Relaxed structures from a DFT study of a Si dangling bond (backed by three C) near the interface of SiO2 on 4H-SiC(11-20)

They can include metastable forms and reference structures, such as a clean host or a free molecule. Learned potentials proposed many of the starting structures, and made any amorphous part.

A reaction's end (C80H5O57Si106, charge +1), relaxed in r2SCAN:
248
Lattice="10.6618 0 0 0 10.0772 0 0.455 0.5969 26.1351" pbc="T T T"
C 8.11 2.126 0.514
Si 2.802 0.183 0.644
C 2.83 2.092 0.584
Si 8.129 0.23 0.701
Si 4.574 5.184 0.725
C 4.551 7.077 0.662
C 10.045 7.237 0.727
Si 6.347 7.606 0.672
C 1.092 9.527 0.732
C 6.413 9.517 0.65
Si 1.019 2.653 0.764
Si 6.337 2.737 0.773
C 0.937 4.548 0.769
C 6.341 4.606 0.81
Si 9.921 5.363 0.779
Si 1.167 7.685 0.887
Si 9.027 2.744 2.143
Si 0.134 0.188 2.223
Si 5.436 0.174 2.195
Si 3.697 2.684 2.195
C 3.685 4.564 2.239
C 7.272 7.119 2.22
Si 9.05 7.781 2.232
C 3.671 9.627 2.197
C 9.013 9.671 2.209
C 0.125 2.07 2.256
C 5.465 2.053 2.257
C 9.031 4.634 2.262
Si 1.91 5.174 2.289
Si 7.253 5.231 2.312
Si 3.715 7.719 2.26
C 1.979 7.047 2.361
C 2.796 2.071 3.74
C 8.137 2.101 3.716
C 6.36 9.627 3.724
Si 2.796 0.181 3.762
Si 8.132 0.21 3.759
Si 1.014 2.694 3.799
Si 6.356 2.697 3.792
C 1.019 4.575 3.815
C 6.351 4.585 3.811
Si 4.579 5.21 3.789
Si 9.912 5.225 3.809
C 4.612 7.111 3.774
C 9.915 7.128 3.777
Si 1.035 7.731 3.827
Si 6.379 7.742 3.773
C 1.025 9.621 3.76
Si 0.134 0.182 5.315
Si 5.465 0.181 5.297
C 0.131 2.072 5.324
C 5.466 2.073 5.316
Si 3.687 2.696 5.302
Si 9.02 2.707 5.299
C 3.689 4.586 5.318
C 9.021 4.593 5.329
Si 1.914 5.215 5.345
Si 7.245 5.22 5.343
C 1.922 7.111 5.345
C 7.254 7.117 5.309
Si 3.699 7.736 5.317
Si 9.025 7.746 5.321
C 3.69 9.625 5.293
C 9.014 9.637 5.294
Si 2.8 0.18 6.846
Si 8.13 0.186 6.846
C 2.798 2.074 6.835
C 8.129 2.079 6.837
C 4.586 7.113 6.843
C 1.022 9.628 6.85
C 6.354 9.628 6.833
Si 1.02 2.699 6.87
Si 6.352 2.7 6.864
C 1.025 4.587 6.872
C 6.355 4.588 6.867
Si 4.581 5.218 6.863
Si 9.912 5.222 6.868
C 9.915 7.119 6.852
Si 1.03 7.74 6.875
Si 6.36 7.739 6.851
C 5.462 2.075 8.397
C 10.791 2.078 8.408
Si 3.684 2.697 8.385
Si 9.016 2.703 8.393
C 3.692 4.586 8.394
C 9.023 4.591 8.395
Si 1.917 5.219 8.412
Si 7.248 5.221 8.405
C 1.92 7.115 8.401
C 7.251 7.116 8.383
Si 3.696 7.737 8.385
Si 9.026 7.742 8.395
C 3.686 9.625 8.38
C 9.016 9.631 8.381
Si 5.462 10.258 8.386
Si 10.792 10.261 8.399
C 2.79 2.07 9.91
C 8.123 2.078 9.928
Si 6.347 2.699 9.948
C 1.031 4.589 9.948
C 6.362 4.588 9.94
Si 4.586 5.216 9.936
Si 9.918 5.221 9.932
C 4.592 7.109 9.905
C 9.923 7.117 9.925
Si 1.033 7.742 9.94
Si 6.367 7.74 9.923
C 1.014 9.633 9.936
C 6.348 9.629 9.923
Si 2.793 10.255 9.927
Si 8.125 10.26 9.926
Si 1.016 2.702 9.96
Si 3.671 2.692 11.446
C 7.28 7.117 11.449
Si 3.705 7.725 11.439
C 5.447 2.079 11.489
C 10.776 2.092 11.519
Si 9.005 2.704 11.472
C 3.698 4.574 11.469
C 9.036 4.591 11.463
Si 1.931 5.222 11.489
Si 7.258 5.219 11.475
C 1.93 7.116 11.466
Si 9.051 7.747 11.469
C 3.679 9.615 11.462
C 9.008 9.634 11.46
Si 5.444 10.264 11.466
Si 10.784 10.27 11.485
C 2.738 2.047 12.925
C 4.65 7.048 12.908
C 8.086 2.059 13.002
Si 6.333 2.7 13.05
C 6.38 4.583 13.03
Si 4.598 5.171 13.016
Si 9.951 5.243 12.982
C 9.953 7.126 13.012
Si 1.073 7.755 13.021
Si 6.385 7.751 12.963
C 1 9.632 13.02
C 6.307 9.642 12.998
Si 2.766 10.245 13.001
Si 8.085 10.239 12.998
Si 1.02 2.737 13.075
C 1.082 4.633 13.06
Si 3.857 7.691 14.408
Si 3.568 2.605 14.452
Si 8.975 2.742 14.452
C 9.037 4.622 14.491
Si 7.287 5.312 14.509
C 2.075 7.218 14.54
C 7.262 7.172 14.511
Si 9.021 7.715 14.54
C 3.723 9.533 14.491
C 8.989 9.57 14.479
Si 10.698 10.228 14.527
C 10.72 2.047 14.599
C 5.357 2.051 14.579
C 3.724 4.51 14.601
Si 1.992 5.338 14.612
Si 5.45 10.233 14.594
H 8.495 9.948 15.382
H 2.867 2.091 15.644
O 4.757 7.27 15.746
O 0.961 5.066 15.841
O 3.06 9.49 15.818
O 5.469 2.707 15.893
O 6.435 5.021 15.875
Si 10.015 5.324 15.93
O 9.7 6.935 15.867
O 0.56 9.474 15.88
O 6.199 9.475 15.85
O 0.335 2.44 16.009
O 8.445 2.35 15.974
Si 4.987 4.299 15.999
Si 6.293 7.827 15.979
Si 1.785 8.417 15.966
Si 9.678 2.815 16.952
O 9.599 4.434 17.235
O 4.356 4.63 17.441
O 6.933 7.492 17.441
O 1.675 7.607 17.352
O 9.667 2.066 18.352
Si 1.755 7.792 18.947
Si 7.174 8.139 18.914
Si 4.561 4.271 18.99
O 8.627 8.873 18.966
O 3.342 8.002 19.224
O 5.875 9.088 19.158
O 4.062 2.777 19.272
O 0.666 8.934 19.349
O 6.127 4.339 19.373
O 3.667 10.406 19.637
O 1.408 6.482 19.847
Si 9.313 2.105 19.92
O 3.735 5.268 19.932
Si 4.418 9.021 19.851
Si 9.862 9.209 19.98
Si 3.305 1.747 20.223
O 1.724 2.046 20.229
O 7.76 2.437 20.184
O 7.2 7.107 20.158
O 9.695 0.653 20.477
Si 6.89 3.706 20.648
O 10.157 3.201 20.75
Si 2.46 5.706 20.811
Si 0.988 2.997 21.308
O 7.762 4.871 21.329
O 1.713 4.43 21.448
O 9.761 8.377 21.361
O 4.622 8.653 21.418
Si 7.189 6.353 21.584
O 3.724 1.796 21.789
O 5.831 3.269 21.778
O 3.032 6.619 22.034
O 5.675 6.355 22.179
Si 4.428 7.368 22.375
Si 4.993 2.235 22.651
O 8.125 7 22.741
O 1.023 2.296 22.785
Si 9.028 8.33 22.781
O 5.897 0.931 22.983
O 8.02 9.577 23.071
Si 7.257 0.689 23.796
O 8.097 2.039 23.936
O 4.44 7.915 23.907
O 10.055 3.785 24.039
O 10.144 8.291 23.955
O 4.539 2.864 24.058
Si 0.873 3.14 24.151
O 2.24 4.028 24.332
O 7.594 4.564 24.431
Si 8.667 3.332 24.754
Si 3.643 3.674 25.121
H 5.401 10.386 25.267
O 6.435 10.467 25.336
Si 3.976 8.31 25.383
Si 10.289 8.989 25.396
O 4.33 5.1 25.525
Si 7.768 5.802 25.498
O 7.447 7.429 25.461
O 0.937 9.99 25.525
O 3.999 10.012 25.498
O 9.096 10.105 25.494
O 0.767 2.469 25.628
H 6.026 2.883 25.743
O 9.377 5.657 25.674
O 2.467 7.794 25.681
H 1.918 5.539 26.032

A reaction's end (C80H5O57Si106, charge +1), relaxed in r2SCAN:
248
Lattice="10.6618 0 0 0 10.0772 0 0.455 0.5969 26.1351" pbc="T T T"
C 8.1 2.123 0.512
Si 2.809 0.144 0.615
C 2.828 2.084 0.573
C 6.422 9.531 0.611
Si 8.125 0.22 0.708
C 4.558 7.096 0.661
C 10.049 7.23 0.735
Si 6.362 7.643 0.664
C 1.089 9.52 0.744
Si 1.003 2.643 0.764
Si 6.332 2.726 0.769
C 0.932 4.536 0.767
C 6.341 4.605 0.805
Si 4.623 5.242 0.803
Si 9.919 5.363 0.781
Si 1.17 7.676 0.891
Si 9.019 2.736 2.137
Si 0.129 0.177 2.223
Si 5.457 0.155 2.164
Si 3.706 2.667 2.191
C 3.681 4.553 2.221
C 7.274 7.116 2.217
Si 9.051 7.781 2.236
C 3.679 9.626 2.185
C 9.017 9.667 2.222
C 5.465 2.044 2.253
C 0.121 2.061 2.254
C 9.03 4.627 2.26
Si 1.902 5.173 2.286
Si 7.259 5.234 2.314
Si 3.715 7.727 2.264
C 1.983 7.04 2.368
Si 2.801 0.174 3.749
C 2.795 2.067 3.729
C 8.136 2.095 3.714
C 6.36 9.623 3.721
Si 8.132 0.202 3.76
Si 1.012 2.687 3.795
Si 6.355 2.688 3.787
C 1.019 4.568 3.81
C 6.351 4.58 3.807
Si 4.583 5.209 3.793
Si 9.911 5.222 3.808
C 4.614 7.106 3.772
C 9.917 7.123 3.78
Si 1.036 7.727 3.829
Si 6.383 7.741 3.77
C 1.03 9.616 3.758
Si 0.135 0.175 5.312
Si 5.467 0.174 5.289
C 0.131 2.066 5.32
C 5.466 2.067 5.311
Si 3.688 2.688 5.295
Si 9.02 2.7 5.296
C 3.688 4.579 5.31
C 9.021 4.587 5.327
Si 1.913 5.211 5.342
Si 7.246 5.216 5.341
C 1.923 7.106 5.346
C 7.255 7.111 5.307
Si 3.7 7.732 5.316
Si 9.026 7.742 5.321
C 3.691 9.62 5.286
C 9.016 9.632 5.296
Si 2.8 0.174 6.841
Si 8.13 0.18 6.845
C 2.798 2.068 6.829
C 8.129 2.074 6.834
C 4.587 7.107 6.841
Si 6.361 7.735 6.849
C 1.023 9.622 6.848
C 6.354 9.623 6.83
Si 1.02 2.693 6.866
Si 6.352 2.693 6.86
C 1.025 4.581 6.869
C 6.355 4.582 6.864
Si 4.582 5.213 6.859
Si 9.912 5.217 6.867
C 9.915 7.113 6.853
Si 1.03 7.734 6.875
C 5.462 2.07 8.393
C 10.791 2.072 8.404
Si 3.684 2.691 8.38
Si 9.016 2.697 8.39
C 3.692 4.58 8.389
C 9.023 4.585 8.393
Si 1.917 5.213 8.41
Si 7.248 5.215 8.403
C 1.92 7.109 8.401
C 7.251 7.11 8.381
Si 3.696 7.731 8.383
Si 9.026 7.736 8.394
C 3.687 9.619 8.376
C 9.016 9.625 8.381
Si 5.463 10.252 8.383
Si 10.793 10.255 8.396
C 2.79 2.064 9.905
C 8.123 2.072 9.925
Si 6.347 2.693 9.944
C 1.031 4.583 9.946
C 6.362 4.582 9.937
Si 4.586 5.21 9.933
Si 9.918 5.216 9.931
C 4.592 7.104 9.903
C 9.923 7.111 9.924
Si 1.033 7.736 9.94
Si 6.367 7.734 9.922
C 1.015 9.628 9.934
C 6.348 9.623 9.92
Si 2.793 10.249 9.923
Si 8.125 10.254 9.925
Si 1.016 2.696 9.956
Si 3.671 2.686 11.442
C 7.28 7.111 11.448
Si 3.705 7.719 11.437
C 5.447 2.073 11.485
C 10.776 2.086 11.515
Si 9.005 2.697 11.469
C 3.697 4.568 11.466
C 9.036 4.585 11.462
Si 1.931 5.216 11.487
Si 7.258 5.214 11.474
C 1.929 7.11 11.466
Si 9.051 7.741 11.468
C 3.679 9.609 11.459
C 9.009 9.628 11.459
Si 5.444 10.258 11.463
Si 10.784 10.264 11.483
C 2.738 2.041 12.92
C 4.649 7.042 12.907
C 8.086 2.053 13
Si 6.333 2.694 13.046
C 6.379 4.577 13.028
Si 4.598 5.165 13.013
Si 9.95 5.237 12.981
C 9.953 7.12 13.012
Si 1.073 7.75 13.021
Si 6.384 7.745 12.963
C 1 9.625 13.018
C 6.307 9.636 12.995
Si 2.766 10.239 12.998
Si 8.086 10.233 12.996
Si 1.02 2.731 13.07
C 1.081 4.628 13.058
Si 3.568 2.598 14.448
Si 8.975 2.736 14.45
Si 3.856 7.686 14.406
C 9.036 4.616 14.49
Si 7.286 5.306 14.509
C 2.074 7.213 14.542
C 7.261 7.166 14.512
Si 9.021 7.709 14.541
C 3.723 9.528 14.488
C 8.989 9.564 14.478
Si 10.698 10.222 14.524
C 5.357 2.045 14.574
C 10.721 2.041 14.593
C 3.724 4.504 14.598
Si 1.991 5.332 14.611
Si 5.45 10.228 14.59
H 8.495 9.943 15.381
H 2.868 2.084 15.64
O 4.754 7.266 15.745
O 0.961 5.062 15.841
O 3.061 9.488 15.815
O 6.197 9.471 15.849
O 5.472 2.7 15.887
O 6.432 5.016 15.875
Si 10.014 5.317 15.929
O 9.699 6.929 15.868
O 0.56 9.469 15.879
O 8.449 2.341 15.971
O 0.34 2.437 16.001
Si 4.986 4.29 15.995
Si 6.289 7.823 15.981
Si 1.787 8.415 15.969
Si 9.684 2.805 16.947
O 9.6 4.424 17.234
O 4.348 4.613 17.436
O 6.919 7.492 17.448
O 1.683 7.614 17.361
O 9.686 2.05 18.343
Si 7.158 8.125 18.927
Si 4.555 4.249 18.983
Si 1.736 7.776 18.96
O 8.605 8.868 18.982
O 5.851 9.06 19.19
O 4.067 2.751 19.265
O 3.319 7.977 19.273
O 6.118 4.339 19.368
O 0.64 8.905 19.37
O 3.647 10.385 19.647
O 1.384 6.45 19.837
Si 9.31 2.093 19.906
O 3.712 5.236 19.922
Si 4.396 9.005 19.882
Si 9.838 9.197 20.003
O 7.756 2.434 20.14
Si 3.3 1.735 20.226
O 1.72 2.039 20.225
O 7.191 7.082 20.161
O 9.693 0.649 20.477
Si 6.888 3.69 20.634
O 10.147 3.193 20.74
Si 2.439 5.677 20.798
Si 0.972 2.979 21.302
O 7.757 4.851 21.332
O 9.723 8.38 21.388
O 1.698 4.411 21.458
O 4.591 8.653 21.462
Si 7.188 6.333 21.588
O 3.717 1.784 21.791
O 5.829 3.236 21.752
O 3.02 6.582 22.026
O 5.659 6.324 22.167
Si 4.412 7.337 22.367
Si 5.017 2.184 22.631
O 1.001 2.274 22.78
O 8.102 6.989 22.752
Si 8.99 8.338 22.815
O 5.895 0.896 22.982
O 7.998 9.569 23.135
Si 7.195 0.653 23.916
O 8.059 2.031 23.92
O 4.561 2.898 24.015
O 10.03 3.772 24.04
O 4.404 7.718 23.962
O 10.134 8.269 23.968
Si 0.834 3.112 24.143
O 2.227 3.995 24.319
O 7.581 4.57 24.434
Si 8.63 3.304 24.737
H 4.277 5.754 24.704
Si 3.595 3.544 25.09
Si 3.961 8.354 25.386
Si 10.305 8.982 25.398
O 6.473 10.474 25.378
O 4.3 5.126 25.457
Si 7.781 5.809 25.493
O 7.445 7.427 25.461
O 0.978 9.952 25.516
O 3.874 9.987 25.452
O 9.157 10.125 25.518
O 0.763 2.453 25.625
H 5.997 2.911 25.741
O 9.384 5.657 25.671
O 2.48 7.736 25.71
H 1.899 5.533 26.026

A reaction's end (C80H5O57Si106, charge +1), relaxed in r2SCAN:
248
Lattice="10.6618 0 0 0 10.0772 0 0.455 0.5969 26.1351" pbc="T T T"
C 8.113 2.11 0.508
Si 2.806 0.153 0.614
C 2.826 2.082 0.566
Si 6.332 7.632 0.648
C 6.419 9.536 0.626
Si 8.132 0.196 0.725
Si 4.556 5.195 0.72
C 4.547 7.077 0.653
C 10.049 7.226 0.731
C 1.087 9.517 0.748
Si 1.017 2.64 0.754
C 0.934 4.536 0.768
C 6.336 4.6 0.799
Si 9.923 5.36 0.773
Si 6.46 2.784 0.918
Si 1.175 7.672 0.883
Si 5.452 0.135 2.176
Si 0.137 0.171 2.226
C 5.461 2.036 2.224
Si 3.683 2.679 2.175
Si 9.049 2.739 2.162
C 3.684 4.556 2.234
C 7.266 7.121 2.205
Si 9.053 7.773 2.232
C 3.678 9.623 2.191
C 9.024 9.66 2.231
C 0.13 2.057 2.252
C 9.031 4.628 2.261
Si 1.907 5.169 2.287
Si 7.259 5.243 2.317
Si 3.718 7.715 2.251
C 1.982 7.038 2.366
C 2.802 2.063 3.729
C 8.137 2.092 3.716
C 6.361 9.621 3.727
Si 2.804 0.169 3.752
Si 8.135 0.195 3.766
Si 1.019 2.685 3.797
Si 6.36 2.692 3.799
C 1.02 4.565 3.813
C 6.351 4.578 3.805
Si 4.575 5.206 3.786
Si 9.916 5.22 3.811
C 4.612 7.104 3.771
C 9.916 7.119 3.779
Si 1.039 7.723 3.826
Si 6.378 7.735 3.769
C 1.032 9.613 3.762
Si 0.138 0.171 5.314
Si 5.466 0.167 5.295
C 0.134 2.062 5.32
C 5.465 2.062 5.307
Si 3.685 2.689 5.295
Si 9.024 2.699 5.302
C 3.69 4.577 5.314
C 9.021 4.585 5.327
Si 1.915 5.207 5.344
Si 7.246 5.214 5.343
C 1.923 7.103 5.346
C 7.255 7.109 5.305
Si 3.7 7.727 5.315
Si 9.027 7.738 5.321
C 3.692 9.617 5.291
C 9.017 9.629 5.3
Si 2.801 0.17 6.844
Si 8.131 0.176 6.848
C 2.799 2.065 6.83
C 8.13 2.07 6.835
C 4.587 7.104 6.842
Si 6.361 7.731 6.85
C 6.355 9.62 6.832
Si 1.021 2.69 6.869
Si 6.354 2.691 6.861
C 1.026 4.578 6.871
C 6.356 4.579 6.864
Si 4.58 5.21 6.861
Si 9.913 5.214 6.869
C 9.915 7.11 6.853
Si 1.031 7.731 6.876
C 1.023 9.619 6.85
C 5.462 2.066 8.391
C 10.792 2.069 8.405
Si 3.684 2.689 8.382
Si 9.017 2.694 8.393
C 3.692 4.577 8.391
C 9.024 4.582 8.393
Si 1.917 5.21 8.412
Si 7.248 5.212 8.404
C 1.92 7.106 8.401
C 7.252 7.107 8.381
Si 3.696 7.728 8.384
Si 9.026 7.733 8.395
C 3.687 9.616 8.379
C 9.016 9.622 8.382
Si 5.463 10.248 8.386
Si 10.794 10.252 8.399
C 2.79 2.061 9.906
C 8.123 2.069 9.926
Si 6.347 2.69 9.945
C 1.031 4.58 9.947
C 6.362 4.579 9.937
Si 4.586 5.207 9.935
Si 9.918 5.213 9.932
C 4.592 7.101 9.904
C 9.923 7.108 9.924
Si 1.033 7.733 9.941
Si 6.367 7.731 9.923
C 1.015 9.625 9.936
C 6.348 9.62 9.922
Si 2.793 10.245 9.926
Si 8.125 10.25 9.927
Si 1.016 2.693 9.959
Si 3.67 2.683 11.444
C 7.28 7.108 11.447
Si 3.704 7.716 11.439
C 5.447 2.069 11.485
C 10.775 2.083 11.516
Si 9.005 2.695 11.471
C 3.697 4.565 11.467
C 9.035 4.582 11.461
Si 1.931 5.213 11.488
Si 7.258 5.21 11.474
C 1.929 7.107 11.467
Si 9.051 7.738 11.469
C 3.679 9.606 11.462
C 9.008 9.625 11.46
Si 5.444 10.254 11.466
Si 10.784 10.261 11.485
C 2.738 2.038 12.922
C 4.649 7.039 12.909
C 8.086 2.05 12.999
Si 6.332 2.691 13.048
C 6.379 4.573 13.027
Si 4.598 5.162 13.015
Si 9.951 5.234 12.982
C 9.953 7.117 13.011
Si 1.073 7.746 13.023
Si 6.383 7.742 12.963
C 0.999 9.623 13.019
C 6.306 9.633 12.997
Si 2.766 10.235 13.002
Si 8.084 10.23 12.998
Si 1.02 2.728 13.073
C 1.081 4.625 13.058
Si 8.974 2.734 14.45
Si 3.856 7.682 14.411
Si 3.567 2.595 14.451
C 9.037 4.613 14.488
Si 7.287 5.302 14.508
C 2.073 7.209 14.543
C 7.262 7.162 14.509
Si 9.021 7.705 14.54
C 3.721 9.524 14.493
C 8.988 9.561 14.477
Si 10.697 10.22 14.525
C 5.356 2.041 14.577
C 10.719 2.039 14.596
C 3.724 4.5 14.599
Si 1.991 5.328 14.613
Si 5.449 10.223 14.595
H 8.494 9.939 15.381
H 2.865 2.08 15.641
O 4.757 7.259 15.746
O 0.96 5.055 15.84
O 3.06 9.478 15.82
O 6.2 9.463 15.85
O 5.467 2.696 15.891
O 6.435 5.008 15.871
Si 10.014 5.314 15.929
O 9.701 6.926 15.865
O 0.559 9.469 15.878
O 8.443 2.34 15.969
O 0.333 2.431 16.005
Si 4.986 4.288 15.998
Si 6.294 7.815 15.982
Si 1.781 8.409 15.972
Si 9.675 2.804 16.95
O 9.596 4.423 17.233
O 4.351 4.622 17.435
O 6.939 7.473 17.438
O 1.653 7.607 17.361
O 9.664 2.054 18.348
Si 7.168 8.115 18.919
Si 4.551 4.287 18.992
Si 1.725 7.792 18.958
O 8.608 8.871 18.974
O 3.303 8.032 19.234
O 5.86 9.047 19.154
O 4.004 2.819 19.303
O 6.119 4.331 19.366
O 0.631 8.92 19.373
O 3.723 10.432 19.63
O 1.391 6.472 19.849
Si 9.303 2.105 19.914
O 3.749 5.326 19.909
Si 4.41 9.017 19.858
Si 9.829 9.209 20.003
Si 3.297 1.743 20.24
O 1.705 1.985 20.239
O 7.751 2.439 20.168
O 7.207 7.082 20.161
O 9.678 0.658 20.485
Si 6.874 3.695 20.646
O 10.158 3.205 20.733
Si 2.461 5.703 20.8
Si 0.985 2.976 21.291
O 7.745 4.853 21.344
O 1.748 4.393 21.407
O 9.702 8.397 21.392
O 4.605 8.644 21.422
Si 7.178 6.339 21.592
O 3.702 1.784 21.81
O 5.802 3.253 21.757
O 3.016 6.605 22.037
O 5.661 6.343 22.172
Si 4.413 7.358 22.38
Si 4.99 2.213 22.653
O 1.003 2.292 22.777
O 8.109 6.977 22.76
Si 8.982 8.333 22.821
O 5.902 0.94 23.002
O 7.97 9.549 23.172
Si 7.207 0.676 23.907
O 8.102 2.035 23.909
O 4.425 7.882 23.912
O 4.544 2.905 24.048
O 10.051 3.806 24.029
O 10.131 8.274 23.968
Si 0.859 3.137 24.138
O 2.217 4.039 24.316
O 7.57 4.539 24.445
Si 8.67 3.316 24.717
Si 3.608 3.677 25.102
Si 3.96 8.345 25.369
Si 10.308 8.981 25.398
O 6.49 10.638 25.421
H 6.05 3.141 25.515
O 4.345 5.074 25.524
Si 7.772 5.804 25.48
O 7.436 7.418 25.455
O 0.968 9.964 25.523
O 3.892 9.987 25.48
O 9.147 10.116 25.525
O 0.754 2.467 25.616
H 6.123 2.374 25.698
O 9.373 5.647 25.672
O 2.471 7.744 25.697
H 1.913 5.537 26.034

A reaction's end (C80H5O57Si106, charge +1), relaxed in HSE06:
248
Lattice="10.6618 0 0 0 10.0772 0 0.455 0.5969 26.1351" pbc="T T T"
Si 2.798 0.137 0.637
C 2.828 2.064 0.596
C 8.115 2.104 0.559
C 6.41 9.527 0.631
Si 8.119 0.185 0.748
Si 4.559 5.19 0.744
C 4.546 7.073 0.668
C 10.035 7.201 0.733
Si 6.326 7.639 0.705
Si 1.026 2.623 0.779
Si 6.336 2.716 0.799
C 0.931 4.518 0.779
C 6.334 4.59 0.821
Si 9.919 5.333 0.795
C 1.073 9.501 0.76
Si 1.169 7.655 0.897
Si 5.443 0.143 2.182
Si 0.13 0.159 2.239
Si 3.693 2.66 2.2
Si 9.034 2.723 2.176
C 3.68 4.544 2.249
C 7.267 7.102 2.234
Si 9.047 7.758 2.247
C 3.671 9.609 2.204
C 9.017 9.646 2.245
C 0.124 2.045 2.268
C 5.462 2.033 2.265
C 9.025 4.614 2.275
Si 1.905 5.154 2.301
Si 7.251 5.221 2.335
Si 3.712 7.707 2.265
C 1.978 7.022 2.378
C 2.795 2.052 3.745
C 8.133 2.08 3.728
C 6.355 9.611 3.732
Si 2.799 0.16 3.762
Si 8.127 0.185 3.777
Si 1.015 2.672 3.807
Si 6.351 2.675 3.799
C 1.015 4.553 3.823
C 6.345 4.565 3.818
Si 4.573 5.195 3.796
Si 9.913 5.208 3.821
C 4.609 7.093 3.78
C 9.915 7.107 3.787
Si 1.035 7.712 3.835
Si 6.375 7.727 3.784
C 1.027 9.601 3.771
Si 0.133 0.162 5.319
Si 5.462 0.162 5.297
C 0.127 2.052 5.329
C 5.462 2.054 5.319
Si 3.684 2.678 5.303
Si 9.018 2.687 5.305
C 3.686 4.567 5.322
C 9.017 4.574 5.333
Si 1.913 5.197 5.349
Si 7.242 5.204 5.347
C 7.253 7.099 5.315
Si 3.698 7.718 5.319
Si 9.024 7.728 5.326
C 3.688 9.607 5.296
C 9.013 9.618 5.305
C 1.922 7.092 5.351
Si 2.797 0.163 6.844
Si 8.126 0.168 6.849
C 2.794 2.057 6.834
C 8.125 2.062 6.838
C 4.586 7.096 6.843
C 6.351 9.611 6.833
Si 1.017 2.681 6.871
Si 6.349 2.682 6.863
C 1.022 4.57 6.873
C 6.352 4.571 6.867
Si 4.579 5.202 6.862
Si 9.911 5.206 6.869
C 9.915 7.101 6.854
Si 1.029 7.723 6.876
Si 6.358 7.723 6.852
C 1.02 9.611 6.852
C 5.457 2.06 8.392
C 10.787 2.062 8.405
Si 3.68 2.682 8.379
Si 9.013 2.687 8.389
C 3.689 4.57 8.391
C 9.021 4.575 8.391
Si 1.916 5.204 8.409
Si 7.247 5.206 8.401
C 1.92 7.099 8.399
C 7.251 7.1 8.38
Si 3.695 7.721 8.38
Si 9.025 7.726 8.391
C 3.684 9.61 8.376
C 9.014 9.615 8.38
Si 5.459 10.242 8.381
Si 10.79 10.246 8.395
C 2.785 2.056 9.901
C 8.118 2.063 9.921
Si 6.343 2.685 9.938
C 1.029 4.574 9.942
C 6.359 4.574 9.932
Si 4.585 5.202 9.929
Si 9.917 5.207 9.924
C 4.592 7.095 9.898
C 9.923 7.102 9.918
Si 1.032 7.728 9.933
Si 6.366 7.726 9.915
C 1.012 9.619 9.929
C 6.346 9.615 9.914
Si 2.79 10.241 9.918
Si 8.122 10.246 9.918
Si 1.012 2.687 9.953
Si 3.667 2.679 11.433
C 7.281 7.104 11.438
Si 3.704 7.713 11.427
C 9.006 9.621 11.448
C 5.442 2.066 11.476
C 10.771 2.08 11.508
Si 9.001 2.691 11.46
C 3.696 4.561 11.459
C 9.034 4.578 11.452
Si 1.93 5.21 11.477
Si 7.257 5.207 11.464
C 1.93 7.103 11.457
Si 9.051 7.735 11.456
C 3.677 9.602 11.45
Si 5.441 10.252 11.451
Si 10.781 10.258 11.472
C 2.732 2.036 12.909
C 4.651 7.037 12.893
Si 6.383 7.742 12.947
C 8.082 2.048 12.988
Si 6.328 2.688 13.032
C 1.081 4.623 13.046
C 6.378 4.571 13.014
Si 4.598 5.16 13.002
Si 9.951 5.233 12.964
C 9.955 7.114 12.996
Si 1.073 7.746 13.007
C 0.998 9.622 13.004
C 6.304 9.632 12.98
Si 2.764 10.234 12.984
Si 8.082 10.228 12.98
Si 1.015 2.725 13.06
Si 3.567 2.598 14.43
Si 8.975 2.734 14.433
Si 3.859 7.687 14.388
C 9.036 4.614 14.47
Si 7.286 5.306 14.489
C 2.077 7.212 14.526
C 7.261 7.165 14.493
Si 9.021 7.705 14.518
C 3.714 9.529 14.478
C 8.986 9.56 14.459
Si 10.695 10.221 14.504
C 5.355 2.047 14.559
C 10.72 2.042 14.587
C 3.724 4.502 14.586
Si 1.992 5.332 14.593
Si 5.442 10.228 14.567
H 8.492 9.938 15.361
H 2.875 2.087 15.629
O 4.757 7.274 15.725
O 0.96 5.068 15.819
O 9.697 6.928 15.842
O 3.057 9.487 15.785
O 6.198 9.476 15.82
O 5.477 2.698 15.854
O 6.434 5.017 15.852
Si 10.016 5.322 15.902
Si 1.785 8.417 15.948
O 0.559 9.468 15.854
O 8.454 2.348 15.957
O 0.334 2.442 15.974
Si 4.994 4.284 15.978
Si 6.29 7.832 15.956
Si 9.686 2.821 16.925
O 9.603 4.436 17.208
O 1.675 7.634 17.348
O 4.386 4.604 17.431
O 6.922 7.519 17.425
O 9.684 2.09 18.332
Si 1.726 7.805 18.944
Si 7.143 8.166 18.897
Si 4.548 4.256 18.983
O 8.592 8.897 18.977
O 5.834 9.096 19.146
O 4.107 2.742 19.246
O 3.308 8.011 19.247
O 0.624 8.931 19.346
O 6.085 4.377 19.448
O 3.634 10.4 19.698
O 1.374 6.495 19.838
Si 9.315 2.133 19.893
O 3.655 5.221 19.891
Si 4.394 9.018 19.87
Si 9.831 9.23 19.985
O 7.768 2.497 20.144
O 7.164 7.124 20.133
Si 3.326 1.769 20.236
O 1.755 2.104 20.238
O 9.682 0.682 20.45
O 10.16 3.212 20.741
Si 6.903 3.735 20.677
Si 2.425 5.716 20.797
Si 0.985 3.025 21.311
O 7.768 4.92 21.346
O 9.727 8.436 21.385
O 4.632 8.636 21.424
O 1.665 4.472 21.477
Si 7.177 6.404 21.563
O 3.772 1.875 21.786
O 5.946 3.281 21.894
O 3.035 6.615 22.004
O 5.675 6.349 22.192
Si 4.416 7.363 22.389
Si 5.037 2.222 22.689
O 8.093 7.053 22.73
O 1.024 2.307 22.78
Si 9 8.385 22.811
O 5.9 0.918 23.021
O 8.02 9.619 23.152
H 6.867 4.366 23.865
O 4.405 7.872 23.921
Si 7.188 0.656 23.957
O 8.044 2.055 23.984
O 10.128 8.286 23.973
O 4.591 2.926 24.066
O 10.062 3.746 24.076
Si 0.9 3.117 24.163
O 2.256 4.002 24.353
O 7.646 4.587 24.401
Si 8.759 3.201 24.851
Si 3.655 3.652 25.151
Si 3.953 8.339 25.387
Si 10.3 8.976 25.415
O 6.482 10.473 25.414
O 4.345 5.079 25.546
O 7.462 7.447 25.498
O 3.868 9.975 25.495
O 9.147 10.116 25.545
O 0.772 2.444 25.636
Si 7.769 5.858 25.589
O 0.961 9.948 25.551
H 6.059 2.899 25.733
O 9.348 5.573 25.692
O 2.468 7.731 25.714
H 1.913 5.517 26.046
